Relaxed crystal structures

MgF2 (Fd-3m), relaxed in r2SCAN+rVV10:
{"group": "Fd-3m", "origin": 2, "cell": {"a": 8.586}, "sites": [["Mg", "8a", 0.125, 0.125, 0.125], ["F", "16c", 0, 0, 0]]}

Li2Mg3F8 (P43212), relaxed in r2SCAN+rVV10:
{"group": "P4_32_12", "cell": {"a": 8.301, "c": 8.528}, "sites": [["Mg", "8b", 0.7432, 1.0031, 0.1197], ["Mg", "4a", 0.622, 0.622, 0], ["Li", "8b", 0.3686, 0.8887, 0.9907], ["F", "8b", 0.618, 0.8622, 0.9935], ["F", "8b", 0.1177, 0.4001, 0.9782], ["F", "8b", 0.1384, 0.8566, 0.0177], ["F", "8b", 0.3895, 0.6291, 1.0222]]}

Li2MgF4 (Fd-3m), relaxed in r2SCAN+rVV10:
{"group": "Fd-3m", "origin": 2, "cell": {"a": 8.212}, "sites": [["Mg", "8a", 0.125, 0.125, 0.125], ["Li", "16d", 0.5, 0.5, 0.5], ["F", "32e", 0.2564, 0.2564, 0.2564]]}

Mg2CdF6 (Pbcn), relaxed in r2SCAN+rVV10:
{"group": "Pbcn", "cell": {"a": 14.467, "b": 5.562, "c": 5.199}, "sites": [["Cd", "4c", 0, 0.2075, 0.75], ["Mg", "8d", 0.1721, 0.3424, 0.3026], ["F", "8d", 0.0868, 0.0982, 0.4187], ["F", "8d", 0.0937, 0.4227, 0.0003], ["F", "8d", 0.2598, 0.1247, 0.139]]}

Ca3Mg5F16 (P2/c), relaxed in r2SCAN+rVV10:
{"group": "P2/c", "cell": {"a": 19.587, "b": 5.48, "c": 5.212, "beta": 88.06}, "sites": [["Ca", "2e", 0, 0.2549, 0.25], ["Ca", "4g", 0.139, 0.2362, 0.7282], ["Mg", "4g", 0.269, 0.3343, 0.2846], ["Mg", "4g", 0.385, 0.1524, 0.7646], ["Mg", "2f", 0.5, 0.348, 0.25], ["F", "4g", 0.0684, 0.008, 0.9936], ["F", "4g", 0.0711, 0.4945, 0.4869], ["F", "4g", 0.2028, 0.0897, 0.3878], ["F", "4g", 0.2099, 0.437, 0.9999], ["F", "4g", 0.3205, 0.3786, 0.6156], ["F", "4g", 0.3324, 0.1175, 0.0987], ["F", "4g", 0.4378, 0.1181, 0.4272], ["F", "4g", 0.447, 0.3832, 0.9266]]}

Ca3Mg5F16 (C2/c), relaxed in r2SCAN+rVV10:
{"group": "C2/c", "cell": {"a": 39.361, "b": 5.478, "c": 5.212, "beta": 95.69}, "sites": [["Ca", "4d", 0.75, 0.25, 0], ["Ca", "8f", 0.8195, 0.2374, 0.5471], ["Mg", "8f", 0.8845, 0.334, 0.1688], ["Mg", "8f", 0.9425, 0.1525, 0.707], ["Mg", "4e", 0, 0.3479, 0.25], ["F", "8f", 0.784, 0.0063, 0.7758], ["F", "8f", 0.7857, 0.4959, 0.2721], ["F", "8f", 0.8513, 0.0898, 0.2384], ["F", "8f", 0.855, 0.4369, 0.8544], ["F", "8f", 0.9103, 0.3787, 0.5255], ["F", "8f", 0.9162, 0.1173, 0.0147], ["F", "8f", 0.9689, 0.1181, 0.396], ["F", "8f", 0.9735, 0.3832, 0.9001]]}

Ca3Mg5F16 (P21/c), relaxed in r2SCAN+rVV10:
{"group": "P2_1/c", "cell": {"a": 20.813, "b": 5.035, "c": 5.399, "beta": 89.17}, "sites": [["Mg", "2a", 0, 0, 0], ["Mg", "4e", 0.118, -0.0014, 0.3144], ["Mg", "4e", 0.2349, 0.0072, 0.636], ["Ca", "4e", 0.3675, -0.0074, 0.9922], ["Ca", "2d", 0.5, 0, 0.5], ["F", "4e", 0.033, 0.3188, 0.8025], ["F", "4e", 0.085, 0.8178, 0.012], ["F", "4e", 0.1501, 0.317, 0.1167], ["F", "4e", 0.2037, 0.8184, 0.3275], ["F", "4e", 0.2683, 0.3155, 0.4343], ["F", "4e", 0.3229, 0.8832, 0.6067], ["F", "4e", 0.4287, 0.2534, 0.7447], ["F", "4e", 0.4379, 0.7526, 0.2545]]}
